Relaxed crystal structures

RaSc2O4 (C2/c), relaxed in r2SCAN:
{"group": "C2/c", "cell": {"a": 9.941, "b": 5.865, "c": 20.685, "beta": 90.05}, "sites": [["Ra", "4e", 0, 0.39, 0.25], ["Ra", "8f", 0.1661, 0.1113, 0.8653], ["Sc", "8f", 0.001, 0.3838, 0.0702], ["Sc", "8f", 0.1628, 0.1224, 0.5532], ["Sc", "8f", 0.1681, 0.1112, 0.6956], ["O", "4a", 0, 0, 0], ["O", "4e", 0, 0.9037, 0.25], ["O", "8f", 0.0728, 0.3436, 0.623], ["O", "8f", 0.1004, 0.1367, 0.1191], ["O", "8f", 0.1519, 0.4446, 0.5032], ["O", "8f", 0.1713, 0.3639, 0.3762], ["O", "8f", 0.245, 0.3639, 0.7506]]}

SrSc2O4 (Pnma), relaxed in SCAN:
{"group": "Pnma", "cell": {"a": 9.659, "b": 3.181, "c": 11.277}, "sites": [["Sr", "4c", 0.2448, 0.25, 0.154], ["Sc", "4c", 0.0705, 0.25, 0.3902], ["Sc", "4c", 0.0786, 0.25, 0.8938], ["O", "4c", 0.0744, 0.25, 0.5739], ["O", "4c", 0.292, 0.25, 0.8395], ["O", "4c", 0.3827, 0.25, 0.5195], ["O", "4c", 0.4791, 0.25, 0.2835]]}

BaY2O4 (Pnma), relaxed in SCAN:
{"group": "Pnma", "cell": {"a": 10.392, "b": 3.451, "c": 12.107}, "sites": [["Ba", "4c", 0.2469, 0.25, 0.1492], ["Y", "4c", 0.0736, 0.25, 0.3889], ["Y", "4c", 0.0781, 0.25, 0.8911], ["O", "4c", 0.0707, 0.25, 0.5744], ["O", "4c", 0.2908, 0.25, 0.8402], ["O", "4c", 0.3837, 0.25, 0.5183], ["O", "4c", 0.4816, 0.25, 0.2833]]}

BaLa2O4 (Pnma), relaxed in SCAN:
{"group": "Pnma", "cell": {"a": 10.694, "b": 3.697, "c": 12.606}, "sites": [["Ba", "4c", 0.2509, 0.25, 0.1453], ["La", "4c", 0.0848, 0.25, 0.3887], ["La", "4c", 0.073, 0.25, 0.8845], ["O", "4c", 0.067, 0.25, 0.5769], ["O", "4c", 0.2847, 0.25, 0.8211], ["O", "4c", 0.3723, 0.25, 0.5176], ["O", "4c", 0.4904, 0.25, 0.2837]]}

CaLu2O4 (Fd-3m), relaxed in HSEsol:
{"group": "Fd-3m", "origin": 2, "cell": {"a": 9.371}, "sites": [["Ca", "8a", 0.125, 0.125, 0.125], ["Lu", "16d", 0.5, 0.5, 0.5], ["O", "32e", 0.2637, 0.2637, 0.2637]]}
